Relaxed surfaces of ZnFe8Co3O16 (Cm)

Miller indices refer to the conventional cell with roughly a = 10.3 Å, b = 5.9 Å, c = 10.3 Å, beta = 109.5°. A slab's termination, or an adsorbate's site, needn't be the most stable one. Unless it was free, the lattice is the bulk crystal's, which may come from another functional.

A (010) slab (9 Co, 24 Fe, 48 O and 3 Zn atoms, net moment 57 μB), relaxed in r2SCAN+U:
84
Lattice="10.3138 0 0 -3.4567 9.7266 0 0 0 23.2288" pbc="T T F"
O 6.345 1.101 7.215
O 5.907 8.684 7.174
O 2.323 3.82 7.318
Fe 4.425 9.694 7.332
O -0.647 5.902 7.396
Co 0.897 4.829 7.463
O 1.556 6.253 8.532
Fe 6.86 7.912 8.537
Co 5.167 0.101 8.598
Fe 3.415 3.03 8.604
O 5.22 3.536 8.644
O -0.175 3.755 8.574
O 6.979 6.037 8.647
O 3.426 8.653 8.637
O 3.498 1.151 8.703
O 8.469 1.211 8.708
Fe 6.655 2.331 8.694
Fe 8.521 4.994 8.735
Fe -0.151 7.256 8.74
O -1.633 8.445 8.723
Fe 3.309 6.79 8.919
Zn -0.136 1.947 8.998
O 7.738 3.611 9.942
Fe 2.617 0.048 10.009
Co 5.989 4.838 10.018
O 0.802 8.502 10.001
O 6.121 1.135 10.104
O -0.846 6.039 10.127
O 0.987 1.149 10.227
O 2.534 3.664 10.238
Co 0.845 4.855 10.175
O 5.906 8.492 10.17
Fe 4.296 9.715 10.168
O 4.341 6.041 10.277
O 3.292 1.119 11.616
O 8.579 1.128 11.614
Zn 5.093 1.861 11.615
Fe 1.739 2.414 11.62
Fe 8.516 3.039 11.618
O 0.028 3.539 11.622
O 5.167 3.784 11.616
Fe 3.513 4.792 11.621
O 1.726 6.011 11.62
O 6.816 6.075 11.617
Fe -1.782 6.762 11.619
Fe 5.253 7.222 11.616
Fe 1.689 7.902 11.617
O 3.514 8.526 11.616
O -1.64 8.601 11.623
Co -3.403 9.663 11.613
O 0.998 1.154 13.015
O 2.537 3.663 12.996
O 4.343 6.045 12.962
O 6.12 1.138 13.127
Co 0.84 4.854 13.061
O -0.849 6.04 13.111
O 5.919 8.503 13.057
Fe 4.287 9.712 13.064
Fe 2.612 0.044 13.225
Co 5.99 4.84 13.216
O 0.808 8.501 13.236
O 7.737 3.613 13.293
Zn -0.136 1.95 14.233
Fe 3.308 6.788 14.323
O 3.505 1.149 14.527
O 8.469 1.211 14.519
Fe 6.655 2.332 14.539
Fe 8.52 4.996 14.503
Fe -0.148 7.256 14.495
O -1.628 8.446 14.518
Co 5.17 0.102 14.637
Fe 3.416 3.026 14.631
O 5.221 3.537 14.59
O 6.978 6.04 14.588
O 3.43 8.652 14.596
O -0.181 3.755 14.665
O 1.555 6.249 14.704
Fe 6.866 7.917 14.695
Co 0.896 4.828 15.775
O -0.647 5.903 15.841
O 2.324 3.818 15.913
Fe 4.431 9.698 15.9
O 6.348 1.104 16.018
O 5.914 8.691 16.058

A (010) slab with H2O added as an adsorbate (9 Co, 24 Fe, 2 H, 49 O and 3 Zn atoms, net moment 59 μB), relaxed in r2SCAN+U with the first 22 atoms held:
87
Lattice="10.3138 0 0 -3.4567 9.7266 0 0 0 23.2288" pbc="T T F"
O 5.901 8.685 5.923
O 6.347 1.115 5.958
O 2.33 3.785 6.009
Co 0.929 4.804 6.149
O -0.644 5.92 6.09
Fe 4.423 9.697 6.079
Co 5.164 0.114 7.343
Fe 3.419 3.023 7.329
Fe 6.863 7.908 7.28
O 3.492 1.159 7.446
Fe 6.655 2.339 7.442
O 5.207 3.536 7.384
O -0.154 3.78 7.398
O 6.986 6.033 7.385
O 1.552 6.189 7.373
O 3.411 8.664 7.378
O 8.463 1.215 7.458
Fe -1.771 4.999 7.465
Fe -0.147 7.24 7.473
O -1.629 8.443 7.466
Fe 3.263 6.828 7.742
Zn -0.165 1.969 7.802
O 7.736 3.61 8.694
O 0.799 8.51 8.742
Fe 2.615 0.043 8.76
Co 5.994 4.839 8.759
O 6.119 1.138 8.853
Co 0.845 4.865 8.909
O -0.869 6.06 8.859
O 5.898 8.484 8.927
Fe 4.294 9.714 8.919
O 0.996 1.152 8.975
O 2.565 3.661 8.968
O 4.349 6.043 9.044
O 0.042 3.561 10.339
O 1.749 6.028 10.312
Fe -1.806 6.79 10.335
O 8.567 1.106 10.372
O 3.304 1.15 10.365
Zn 5.118 1.866 10.377
Fe 1.735 2.43 10.365
Fe 8.542 3.03 10.375
O 5.186 3.793 10.378
Fe 3.504 4.79 10.353
O 6.799 6.081 10.368
Fe 5.235 7.212 10.383
Fe 1.67 7.909 10.371
O 3.511 8.507 10.375
O -1.641 8.629 10.363
Co -3.406 9.681 10.372
O 0.974 1.204 11.744
O 2.583 3.663 11.729
Co 0.831 4.858 11.777
O 4.315 6.032 11.783
O -0.889 6.072 11.818
O 5.932 8.471 11.809
Fe 4.304 9.64 11.814
O 6.141 1.07 11.891
Co 6.066 4.842 11.941
Fe 2.599 0.136 11.964
O 0.782 8.632 11.957
O 7.807 3.595 12.054
O 1.525 6.351 13.037
Zn -0.028 1.923 13.208
Fe -0.167 7.305 13.166
O -1.643 8.527 13.241
O 8.504 1.129 13.256
Fe 6.778 2.266 13.259
Fe 3.562 3.189 13.346
O 5.376 3.496 13.297
Fe -1.674 5.004 13.279
O 7.026 6.012 13.345
Fe 3.341 6.425 13.321
Co 5.139 0.094 13.388
O 3.451 1.271 13.377
O -0.042 3.817 13.372
Fe 6.899 7.879 13.419
O 3.499 8.373 13.426
O 3.01 4.747 14.378
Co 1.076 4.985 14.532
H 1.823 0.918 14.563
O -0.6 6.071 14.57
Fe 4.44 9.57 14.61
O 6.373 0.988 14.724
O 6.052 8.741 14.846
O 0.922 1.153 14.863
H 0.447 0.3 15.031

A (010) slab with H2O added as an adsorbate (9 Co, 24 Fe, 2 H, 49 O and 3 Zn atoms, net moment 59 μB), relaxed in r2SCAN+U with the first 22 atoms held:
87
Lattice="10.3138 0 0 -3.4567 9.7266 0 0 0 23.2288" pbc="T T F"
O 5.901 8.685 5.923
O 6.347 1.115 5.958
O 2.33 3.785 6.009
Co 0.929 4.804 6.149
O -0.644 5.92 6.09
Fe 4.423 9.697 6.079
Co 5.164 0.114 7.343
Fe 3.419 3.023 7.329
Fe 6.863 7.908 7.28
O 3.492 1.159 7.446
Fe 6.655 2.339 7.442
O 5.207 3.536 7.384
O -0.154 3.78 7.398
O 6.986 6.033 7.385
O 1.552 6.189 7.373
O 3.411 8.664 7.378
O 8.463 1.215 7.458
Fe -1.771 4.999 7.465
Fe -0.147 7.24 7.473
O -1.629 8.443 7.466
Fe 3.263 6.828 7.742
Zn -0.165 1.969 7.802
O 7.728 3.618 8.687
O 0.804 8.505 8.727
Fe 2.618 0.037 8.752
O 6.117 1.143 8.847
Co 5.986 4.846 8.763
Co 0.842 4.852 8.938
O -0.861 6.051 8.866
O 5.9 8.488 8.914
Fe 4.298 9.72 8.913
O 0.995 1.145 8.975
O 2.563 3.656 8.985
O 4.339 6.042 9.047
Fe 1.69 7.895 10.34
O 3.303 1.118 10.354
O 8.582 1.134 10.352
Zn 5.098 1.875 10.358
Fe 1.752 2.412 10.364
Fe 8.517 3.054 10.366
O 0.039 3.532 10.376
O 5.168 3.803 10.384
Fe 3.502 4.802 10.387
O 1.741 6.005 10.37
O 6.806 6.079 10.375
Fe -1.786 6.757 10.366
Fe 5.245 7.221 10.38
O 3.515 8.526 10.351
O -1.632 8.598 10.353
Co -3.398 9.662 10.352
O 1.006 1.149 11.752
O 2.567 3.641 11.768
Co 0.869 4.853 11.844
O -0.841 6.046 11.848
O 4.301 6.08 11.764
O 5.935 8.499 11.792
Fe 4.298 9.696 11.789
Fe 2.615 0.025 11.947
O 6.137 1.128 11.858
O 0.822 8.511 11.947
O 7.755 3.61 12.048
Co 6 4.852 11.973
Zn -0.159 1.998 12.918
Fe -0.102 7.241 13.227
O -1.602 8.446 13.227
Co 5.191 0.066 13.348
O 3.523 1.121 13.269
O 8.484 1.181 13.25
Fe 6.705 2.306 13.267
Fe 3.488 2.969 13.345
O 5.259 3.507 13.331
Fe -1.729 5.008 13.278
O 6.983 6.02 13.344
O 1.626 6.24 13.327
Fe 3.43 6.697 13.31
O 3.447 8.593 13.292
O -0.108 3.785 13.383
Fe 6.91 7.907 13.419
O -0.679 6.009 14.593
Fe 4.446 9.644 14.62
O 6.366 1.051 14.732
Co 0.948 4.883 14.662
O 2.591 3.834 14.845
O 5.938 8.66 14.782
O 4.058 6.056 14.939
H 3.253 4.521 15.115
H 5.015 6.03 15.05

A (010) slab with H2O added as an adsorbate (9 Co, 24 Fe, 2 H, 49 O and 3 Zn atoms, net moment 59 μB), relaxed in r2SCAN+U with the first 22 atoms held:
87
Lattice="10.3138 0 0 -3.4567 9.7266 0 0 0 23.2288" pbc="T T F"
O 5.901 8.685 5.923
O 6.347 1.115 5.958
O 2.33 3.785 6.009
Co 0.929 4.804 6.149
O -0.644 5.92 6.09
Fe 4.423 9.697 6.079
Co 5.164 0.114 7.343
Fe 3.419 3.023 7.329
Fe 6.863 7.908 7.28
O 3.492 1.159 7.446
Fe 6.655 2.339 7.442
O 5.207 3.536 7.384
O -0.154 3.78 7.398
O 6.986 6.033 7.385
O 1.552 6.189 7.373
O 3.411 8.664 7.378
O 8.463 1.215 7.458
Fe -1.771 4.999 7.465
Fe -0.147 7.24 7.473
O -1.629 8.443 7.466
Fe 3.263 6.828 7.742
Zn -0.165 1.969 7.802
O 7.727 3.619 8.687
O 0.804 8.505 8.727
Fe 2.618 0.037 8.752
O 6.117 1.143 8.847
Co 5.985 4.846 8.763
Co 0.842 4.852 8.937
O -0.862 6.051 8.866
O 5.901 8.488 8.914
Fe 4.298 9.719 8.913
O 0.995 1.145 8.974
O 2.563 3.656 8.985
O 4.339 6.043 9.047
Fe 1.69 7.895 10.339
O 3.303 1.118 10.354
O 8.582 1.135 10.352
Zn 5.098 1.876 10.358
Fe 1.753 2.413 10.363
Fe 8.518 3.054 10.365
O 0.039 3.533 10.376
O 5.168 3.803 10.385
Fe 3.502 4.803 10.388
O 1.742 6.006 10.368
O 6.806 6.079 10.376
Fe -1.786 6.758 10.365
Fe 5.245 7.22 10.381
O 3.515 8.526 10.351
O -1.632 8.598 10.352
Co -3.398 9.662 10.351
O 1.005 1.15 11.751
O 2.567 3.641 11.767
Co 0.869 4.854 11.841
O -0.841 6.046 11.847
O 4.301 6.079 11.766
O 5.935 8.499 11.792
Fe 4.298 9.697 11.787
Fe 2.613 0.025 11.947
O 6.138 1.13 11.858
O 0.821 8.513 11.946
O 7.758 3.608 12.049
Co 6.002 4.85 11.972
Zn -0.159 2 12.917
Fe -0.102 7.242 13.225
O -1.605 8.445 13.227
Co 5.189 0.067 13.346
O 3.522 1.121 13.269
O 8.487 1.179 13.253
Fe 6.706 2.307 13.267
Fe 3.489 2.969 13.343
O 5.259 3.505 13.329
Fe -1.726 5.008 13.277
O 6.987 6.02 13.339
O 1.626 6.24 13.32
Fe 3.429 6.7 13.311
O 3.445 8.594 13.286
O -0.105 3.786 13.383
Fe 6.908 7.903 13.417
O -0.676 6.009 14.592
Fe 4.443 9.642 14.618
O 6.365 1.049 14.732
Co 0.953 4.887 14.66
O 2.596 3.839 14.843
O 5.927 8.642 14.784
O 4.036 6.074 14.955
H 3.261 4.518 15.122
H 4.983 6.138 15.121

A (010) slab (9 Co, 24 Fe, 48 O and 3 Zn atoms, net moment 61 μB), relaxed in r2SCAN+U with the first 22 atoms held:
84
Lattice="10.3138 0 0 -3.4567 9.7266 0 0 0 23.2288" pbc="T T F"
O 5.901 8.685 5.923
O 6.347 1.115 5.958
O 2.33 3.785 6.009
Co 0.929 4.804 6.149
O -0.644 5.92 6.09
Fe 4.423 9.697 6.079
Co 5.164 0.114 7.343
Fe 3.419 3.023 7.329
Fe 6.863 7.908 7.28
O 3.492 1.159 7.446
Fe 6.655 2.339 7.442
O 5.207 3.536 7.384
O -0.154 3.78 7.398
O 6.986 6.033 7.385
O 1.552 6.189 7.373
O 3.411 8.664 7.378
O 8.463 1.215 7.458
Fe -1.771 4.999 7.465
Fe -0.147 7.24 7.473
O -1.629 8.443 7.466
Fe 3.263 6.828 7.742
Zn -0.165 1.969 7.802
O 7.729 3.617 8.684
O 0.802 8.503 8.741
Fe 2.617 0.036 8.757
O 6.116 1.142 8.848
Co 5.991 4.844 8.757
Co 0.845 4.853 8.929
O -0.86 6.051 8.867
O 5.902 8.496 8.914
Fe 4.293 9.721 8.918
O 0.992 1.143 8.979
O 2.556 3.65 8.979
O 4.348 6.04 9.028
O 3.298 1.109 10.365
O 8.573 1.138 10.362
Zn 5.091 1.866 10.361
Fe 1.752 2.412 10.367
Fe 8.506 3.055 10.364
O 0.028 3.53 10.366
O 5.181 3.787 10.364
Fe 3.519 4.784 10.366
O 1.739 6.013 10.365
O 6.819 6.079 10.364
Fe -1.781 6.762 10.367
Fe 5.26 7.221 10.363
Fe 1.686 7.903 10.365
O 3.512 8.536 10.364
O -1.637 8.602 10.371
Co -3.403 9.663 10.361
O 4.352 6.041 11.703
O 1.004 1.148 11.758
O 2.558 3.65 11.754
Co 0.848 4.853 11.803
O 5.917 8.506 11.808
Fe 4.284 9.719 11.809
O 6.118 1.145 11.876
O -0.854 6.053 11.865
Fe 2.612 0.033 11.974
O 7.73 3.62 12.044
Co 5.994 4.845 11.971
O 0.81 8.503 11.992
Zn -0.161 1.971 12.928
Fe 3.273 6.825 12.996
O 3.499 1.157 13.284
O 8.464 1.219 13.265
Fe 6.658 2.341 13.283
O 5.208 3.536 13.345
O -0.154 3.78 13.334
Fe -1.768 5.004 13.265
O 6.988 6.038 13.341
Fe -0.138 7.24 13.259
O -1.621 8.442 13.269
O 3.42 8.667 13.348
Co 5.167 0.116 13.385
Fe 3.421 3.02 13.402
O 1.56 6.186 13.363
Fe 6.87 7.914 13.445
Co 0.93 4.801 14.583
O -0.639 5.92 14.642
Fe 4.432 9.704 14.648
O 2.329 3.778 14.722
O 6.35 1.115 14.767
O 5.91 8.693 14.803

A (010) slab with NH3 added as an adsorbate (9 Co, 24 Fe, 3 H, 1 N, 48 O and 3 Zn atoms, net moment 59 μB), relaxed in r2SCAN+U with the first 22 atoms held:
88
Lattice="10.3138 0 0 -3.4567 9.7266 0 0 0 23.2288" pbc="T T F"
O 5.901 8.685 5.923
O 6.347 1.115 5.958
O 2.33 3.785 6.009
Co 0.929 4.804 6.149
O -0.644 5.92 6.09
Fe 4.423 9.697 6.079
Co 5.164 0.114 7.343
Fe 3.419 3.023 7.329
Fe 6.863 7.908 7.28
O 3.492 1.159 7.446
Fe 6.655 2.339 7.442
O 5.207 3.536 7.384
O -0.154 3.78 7.398
O 6.986 6.033 7.385
O 1.552 6.189 7.373
O 3.411 8.664 7.378
O 8.463 1.215 7.458
Fe -1.771 4.999 7.465
Fe -0.147 7.24 7.473
O -1.629 8.443 7.466
Fe 3.263 6.828 7.742
Zn -0.165 1.969 7.802
O 7.736 3.609 8.693
O 0.798 8.511 8.74
Fe 2.613 0.046 8.762
Co 5.995 4.838 8.757
O 6.119 1.137 8.853
Co 0.847 4.866 8.909
O -0.869 6.061 8.859
O 5.9 8.482 8.927
Fe 4.295 9.713 8.918
O 0.992 1.152 8.979
O 2.563 3.661 8.967
O 4.348 6.041 9.042
O 0.042 3.56 10.333
Fe 3.508 4.785 10.347
O 1.741 6.03 10.321
Fe -1.806 6.79 10.335
O 8.576 1.101 10.366
O 3.297 1.153 10.364
Zn 5.114 1.86 10.377
Fe 1.722 2.43 10.374
Fe 8.547 3.022 10.373
O 5.185 3.789 10.378
O 6.8 6.076 10.363
Fe 5.238 7.212 10.379
Fe 1.669 7.915 10.368
O 3.512 8.505 10.371
O -1.646 8.63 10.367
Co -3.403 9.683 10.383
O 2.578 3.672 11.724
O 0.968 1.215 11.767
Co 0.831 4.866 11.767
O 4.317 6.029 11.78
O -0.882 6.07 11.817
O 5.934 8.462 11.809
Fe 4.316 9.64 11.812
O 6.159 1.073 11.881
Co 6.074 4.836 11.935
O 0.77 8.634 11.944
Fe 2.594 0.148 11.973
O 7.816 3.586 12.051
O 1.531 6.398 13.066
Fe -0.183 7.317 13.161
O 8.521 1.115 13.268
O 3.5 1.279 13.344
Zn 0.022 1.899 13.307
Fe 6.791 2.255 13.26
Fe 3.583 3.192 13.323
O 5.398 3.5 13.298
Fe -1.666 4.987 13.275
O 7.034 5.998 13.332
Fe 3.355 6.434 13.318
O -1.655 8.537 13.252
Co 5.155 0.081 13.363
O -0.026 3.814 13.388
Fe 6.888 7.861 13.424
O 3.48 8.384 13.393
O 3.017 4.726 14.371
Co 1.09 5.054 14.505
O -0.62 6.065 14.561
Fe 4.429 9.55 14.603
H 1.921 0.966 14.72
O 6.37 0.98 14.725
O 5.97 8.62 14.854
N 0.954 1.164 14.989
H 0.498 0.277 15.225
H 0.964 1.751 15.814

A (010) slab with NH3 added as an adsorbate (9 Co, 24 Fe, 3 H, 1 N, 48 O and 3 Zn atoms, net moment 59 μB), relaxed in r2SCAN+U with the first 22 atoms held:
88
Lattice="10.3138 0 0 -3.4567 9.7266 0 0 0 23.2288" pbc="T T F"
O 5.901 8.685 5.923
O 6.347 1.115 5.958
O 2.33 3.785 6.009
Co 0.929 4.804 6.149
O -0.644 5.92 6.09
Fe 4.423 9.697 6.079
Co 5.164 0.114 7.343
Fe 3.419 3.023 7.329
Fe 6.863 7.908 7.28
O 3.492 1.159 7.446
Fe 6.655 2.339 7.442
O 5.207 3.536 7.384
O -0.154 3.78 7.398
O 6.986 6.033 7.385
O 1.552 6.189 7.373
O 3.411 8.664 7.378
O 8.463 1.215 7.458
Fe -1.771 4.999 7.465
Fe -0.147 7.24 7.473
O -1.629 8.443 7.466
Fe 3.263 6.828 7.742
Zn -0.165 1.969 7.802
Fe 2.614 0.047 8.738
O 7.731 3.619 8.711
O 0.809 8.509 8.708
Co 5.985 4.838 8.78
O 6.123 1.14 8.853
Co 0.845 4.851 8.911
O -0.866 6.055 8.858
O 5.906 8.488 8.927
Fe 4.301 9.719 8.92
O 0.993 1.155 8.975
O 2.566 3.652 8.986
O 4.336 6.041 9.061
O 3.306 1.142 10.318
O 8.604 1.142 10.348
O 1.762 5.998 10.315
Fe -1.829 6.772 10.324
Fe 1.723 7.885 10.297
O -1.644 8.611 10.33
Zn 5.118 1.859 10.381
Fe 1.723 2.419 10.377
Fe 8.526 3.058 10.409
O 0.031 3.564 10.359
O 5.166 3.792 10.417
Fe 3.491 4.781 10.385
O 6.777 6.07 10.386
Fe 5.234 7.227 10.388
O 3.549 8.536 10.386
Co -3.392 9.69 10.373
Fe 7.862 0.011 11.814
O 1.004 1.19 11.761
O 2.562 3.648 11.789
Co 0.819 4.869 11.782
O -0.908 6.072 11.811
O 4.298 6.056 11.804
O 5.957 8.485 11.811
Fe 2.612 0.046 11.871
O 6.229 1.131 11.87
O 0.816 8.533 11.85
Co 5.978 4.826 12.015
O 7.74 3.623 12.09
O 3.675 1.047 13.136
O 1.54 6.327 13.067
Fe -0.155 7.315 13.125
O -1.637 8.513 13.208
O 8.64 1.199 13.289
Fe 6.721 2.326 13.295
Fe 3.422 2.863 13.337
Fe -1.713 5.04 13.282
Fe 3.339 6.611 13.29
Co 1.833 9.712 13.276
Zn 0.197 1.972 13.357
O 5.202 3.465 13.407
O -0.086 3.908 13.397
O 6.977 6.01 13.372
Fe 6.903 7.893 13.445
O 3.503 8.5 13.368
N 1.821 2.256 14.594
Co 0.974 5.065 14.586
O -0.644 6.156 14.581
Fe 4.518 9.665 14.609
O 6.425 1.038 14.723
O 3.009 5.274 14.764
H 2.177 1.357 14.913
O 5.946 8.601 14.854
H 3.644 5.024 15.444
H 1.551 2.737 15.45

A (010) slab with NH3 added as an adsorbate (9 Co, 24 Fe, 3 H, 1 N, 48 O and 3 Zn atoms, net moment 61 μB), relaxed in r2SCAN+U with the first 22 atoms held:
88
Lattice="10.3138 0 0 -3.4567 9.7266 0 0 0 23.2288" pbc="T T F"
O 5.901 8.685 5.923
O 6.347 1.115 5.958
O 2.33 3.785 6.009
Co 0.929 4.804 6.149
O -0.644 5.92 6.09
Fe 4.423 9.697 6.079
Co 5.164 0.114 7.343
Fe 3.419 3.023 7.329
Fe 6.863 7.908 7.28
O 3.492 1.159 7.446
Fe 6.655 2.339 7.442
O 5.207 3.536 7.384
O -0.154 3.78 7.398
O 6.986 6.033 7.385
O 1.552 6.189 7.373
O 3.411 8.664 7.378
O 8.463 1.215 7.458
Fe -1.771 4.999 7.465
Fe -0.147 7.24 7.473
O -1.629 8.443 7.466
Fe 3.263 6.828 7.742
Zn -0.165 1.969 7.802
O 7.728 3.617 8.683
O 0.801 8.504 8.736
Fe 2.616 0.035 8.755
O 6.114 1.142 8.847
Co 5.996 4.843 8.758
Co 0.845 4.854 8.928
O -0.859 6.053 8.873
O 5.901 8.496 8.91
Fe 4.29 9.72 8.915
O 0.991 1.145 8.978
O 2.555 3.646 8.977
O 4.355 6.035 9.019
O 3.293 1.111 10.366
O 8.57 1.142 10.361
Zn 5.087 1.865 10.358
Fe 1.749 2.414 10.366
Fe 8.499 3.06 10.37
O 0.021 3.535 10.369
O 5.184 3.785 10.362
Fe 3.521 4.781 10.361
O 1.752 6.004 10.36
O 6.832 6.08 10.374
Fe -1.761 6.761 10.395
Fe 5.268 7.213 10.356
Fe 1.687 7.892 10.359
O 3.513 8.531 10.355
O -1.644 8.604 10.361
Co -3.411 9.662 10.352
O 0.99 1.15 11.747
O 2.556 3.65 11.75
O 4.36 6.035 11.695
Co 0.838 4.866 11.8
O 5.908 8.506 11.796
Fe 4.272 9.713 11.795
O 6.11 1.143 11.875
O -0.836 6.092 11.907
Fe 2.587 0.015 11.957
Co 5.998 4.836 11.976
O 0.797 8.498 11.964
O 7.732 3.617 12.058
Zn -0.193 1.976 12.894
Fe 3.271 6.801 12.985
Co 5.144 0.07 13.345
O 3.464 1.142 13.298
O 8.446 1.212 13.264
Fe 6.644 2.325 13.293
O -0.161 3.779 13.326
Fe -1.75 5.031 13.262
O -1.66 8.443 13.256
O 3.425 8.642 13.322
Fe 3.409 3.01 13.392
O 5.199 3.518 13.351
O 6.98 6.025 13.359
O 1.566 6.159 13.359
Fe -0.079 7.315 13.368
Fe 6.848 7.898 13.427
Co 0.931 4.778 14.575
Fe 4.423 9.68 14.625
O 2.328 3.75 14.735
O -0.63 5.895 14.69
O 6.327 1.068 14.777
O 5.901 8.673 14.808
H -0.2 9.453 15.107
N 0.392 8.628 15.203
H 1.23 8.9 15.71
H -0.106 7.947 15.773

A (010) slab with NH3 added as an adsorbate (9 Co, 24 Fe, 3 H, 1 N, 48 O and 3 Zn atoms, net moment 61 μB), relaxed in r2SCAN+U with the first 22 atoms held:
88
Lattice="10.3138 0 0 -3.4567 9.7266 0 0 0 23.2288" pbc="T T F"
O 5.901 8.685 5.923
O 6.347 1.115 5.958
O 2.33 3.785 6.009
Co 0.929 4.804 6.149
O -0.644 5.92 6.09
Fe 4.423 9.697 6.079
Co 5.164 0.114 7.343
Fe 3.419 3.023 7.329
Fe 6.863 7.908 7.28
O 3.492 1.159 7.446
Fe 6.655 2.339 7.442
O 5.207 3.536 7.384
O -0.154 3.78 7.398
O 6.986 6.033 7.385
O 1.552 6.189 7.373
O 3.411 8.664 7.378
O 8.463 1.215 7.458
Fe -1.771 4.999 7.465
Fe -0.147 7.24 7.473
O -1.629 8.443 7.466
Fe 3.263 6.828 7.742
Zn -0.165 1.969 7.802
O 7.734 3.614 8.69
O 0.798 8.505 8.744
Fe 2.613 0.042 8.755
O 6.113 1.14 8.846
Co 5.996 4.84 8.758
Co 0.849 4.855 8.921
O -0.86 6.054 8.864
O 5.905 8.497 8.917
Fe 4.291 9.717 8.914
O 0.989 1.142 8.983
O 2.555 3.642 8.98
O 4.35 6.036 9.022
O 8.574 1.133 10.348
O 0.034 3.545 10.338
O 3.292 1.111 10.374
Zn 5.089 1.864 10.356
Fe 1.721 2.409 10.394
Fe 8.527 3.044 10.377
O 5.179 3.782 10.362
Fe 3.516 4.773 10.352
O 1.739 6.013 10.367
O 6.815 6.078 10.361
Fe -1.787 6.762 10.357
Fe 5.256 7.22 10.355
Fe 1.687 7.902 10.366
O 3.514 8.536 10.364
O -1.646 8.603 10.379
Co -3.41 9.678 10.378
O 4.354 6.033 11.695
Fe 7.763 0.01 11.801
O 0.981 1.166 11.776
O 2.564 3.652 11.756
Co 0.836 4.836 11.789
O 5.915 8.492 11.812
Fe 2.584 0.037 11.946
O 6.117 1.141 11.874
O -0.864 6.049 11.856
O 7.719 3.615 12.034
Co 5.992 4.836 11.965
O 0.792 8.505 11.992
Fe 3.254 6.823 12.959
Fe -1.757 4.968 13.247
Fe -0.158 7.235 13.246
O 3.466 1.143 13.328
O 8.482 1.211 13.259
Zn 0.024 1.829 13.312
Fe 6.681 2.33 13.274
O 5.221 3.52 13.346
O -0.147 3.75 13.3
O 6.994 6.011 13.344
O 1.547 6.192 13.35
O -1.64 8.445 13.293
O 3.414 8.657 13.327
Co 5.154 0.109 13.364
Fe 3.432 3.03 13.391
Fe 6.851 7.876 13.433
Co 0.926 4.792 14.537
O -0.644 5.904 14.632
Fe 4.413 9.685 14.615
H 1.884 0.823 14.664
O 2.336 3.773 14.732
O 6.346 1.1 14.763
O 5.912 8.675 14.824
N 0.962 1.132 14.978
H 0.457 0.32 15.338
H 1.115 1.82 15.706

A (010) slab with NH3 added as an adsorbate (9 Co, 24 Fe, 3 H, 1 N, 48 O and 3 Zn atoms, net moment 61 μB), relaxed in r2SCAN+U with the first 22 atoms held:
88
Lattice="10.3138 0 0 -3.4567 9.7266 0 0 0 23.2288" pbc="T T F"
O 5.901 8.685 5.923
O 6.347 1.115 5.958
O 2.33 3.785 6.009
Co 0.929 4.804 6.149
O -0.644 5.92 6.09
Fe 4.423 9.697 6.079
Co 5.164 0.114 7.343
Fe 3.419 3.023 7.329
Fe 6.863 7.908 7.28
O 3.492 1.159 7.446
Fe 6.655 2.339 7.442
O 5.207 3.536 7.384
O -0.154 3.78 7.398
O 6.986 6.033 7.385
O 1.552 6.189 7.373
O 3.411 8.664 7.378
O 8.463 1.215 7.458
Fe -1.771 4.999 7.465
Fe -0.147 7.24 7.473
O -1.629 8.443 7.466
Fe 3.263 6.828 7.742
Zn -0.165 1.969 7.802
O 7.731 3.615 8.685
O 0.799 8.506 8.734
Fe 2.614 0.038 8.754
O 6.117 1.14 8.846
Co 5.99 4.844 8.754
Co 0.848 4.852 8.93
O -0.857 6.051 8.866
O 5.901 8.494 8.915
Fe 4.299 9.72 8.92
O 0.99 1.144 8.981
O 2.557 3.652 8.981
O 4.348 6.038 9.026
O 3.297 1.109 10.361
O 8.57 1.131 10.366
Zn 5.089 1.863 10.353
Fe 1.755 2.416 10.365
Fe 8.509 3.045 10.363
O 0.03 3.528 10.371
O 5.179 3.783 10.363
Fe 3.522 4.798 10.379
O 1.74 6.015 10.368
O 6.822 6.078 10.362
Fe -1.779 6.764 10.363
Fe 5.251 7.216 10.374
Fe 1.681 7.902 10.351
O 3.506 8.526 10.357
O -1.639 8.603 10.371
Co -3.408 9.664 10.361
O 4.361 6.046 11.702
O 1.009 1.148 11.758
O 2.562 3.65 11.761
Co 0.862 4.871 11.804
O 5.925 8.507 11.809
Fe 4.259 9.678 11.815
O 6.113 1.147 11.873
Co 6.006 4.838 11.94
O -0.857 6.054 11.865
Fe 2.615 0.029 11.967
O 7.732 3.613 12.05
O 0.803 8.499 11.968
Zn -0.175 1.968 12.907
O 3.511 1.148 13.281
O 8.464 1.201 13.261
Fe 6.658 2.327 13.28
O -0.147 3.778 13.322
Fe -1.765 5 13.258
Fe 3.436 6.634 13.26
Fe -0.124 7.238 13.254
O -1.614 8.442 13.278
O 3.408 8.643 13.332
Co 5.18 0.084 13.367
Fe 3.418 3.007 13.398
O 5.217 3.55 13.378
O 6.978 6.029 13.359
O 1.558 6.217 13.38
Fe 6.88 7.921 13.432
Co 0.928 4.806 14.559
O -0.652 5.905 14.644
Fe 4.416 9.68 14.619
O 2.344 3.791 14.735
H 5.157 5.321 14.708
O 6.355 1.111 14.772
O 5.889 8.635 14.823
N 4.462 6.004 15.011
H 4.969 6.764 15.461
H 3.867 5.525 15.678
